Relaxed crystal structures

FeF4 (P1), relaxed in r2SCAN+U:
{"group": "P1", "cell": {"a": 4.947, "b": 4.953, "c": 9.234, "alpha": 90.02, "beta": 105.24, "gamma": 119.59}, "sites": [["Fe", "1a", 0, 0, 0], ["Fe", "1a", 0.0409, 0.5148, 0.529], ["Fe", "1a", 0.5122, 0.7582, 0.2694], ["F", "1a", 0.0889, 0.2222, 0.6175], ["F", "1a", 0.1303, 0.7696, 0.1266], ["F", "1a", 0.2393, 0.489, 0.3847], ["F", "1a", 0.2457, 0.0147, 0.8985], ["F", "1a", 0.3435, 0.3574, 0.129], ["F", "1a", 0.3862, 0.8813, 0.6163], ["F", "1a", 0.6273, 0.1352, 0.3717], ["F", "1a", 0.6728, 0.6609, 0.8937], ["F", "1a", 0.758, 0.9873, 0.1244], ["F", "1a", 0.8067, 0.527, 0.6314], ["F", "1a", 0.8713, 0.7306, 0.3721], ["F", "1a", 0.888, 0.2298, 0.8958]]}

LiFeF4 (Cmc21), relaxed in r2SCAN+U:
{"group": "Cmc2_1", "cell": {"a": 5.577, "b": 10.221, "c": 4.988}, "sites": [["Li", "4a", 0, 0.9312, 0.425], ["Fe", "4a", 0, 0.7344, -0.028], ["F", "4a", 0, 0.9027, 0.7879], ["F", "4a", 0, 0.5788, 0.1365], ["F", "8b", 0.2284, 0.8159, 0.2397]]}

FeF4 (R-3), relaxed in r2SCAN+U:
{"group": "R-3", "cell": {"a": 7.281, "c": 14.7}, "sites": [["Fe", "9e", 0.5, 0, 0], ["F", "18f", 0.4178, 0.2165, 0.9765], ["F", "18f", 0.4643, 0.9345, 0.8871]]}
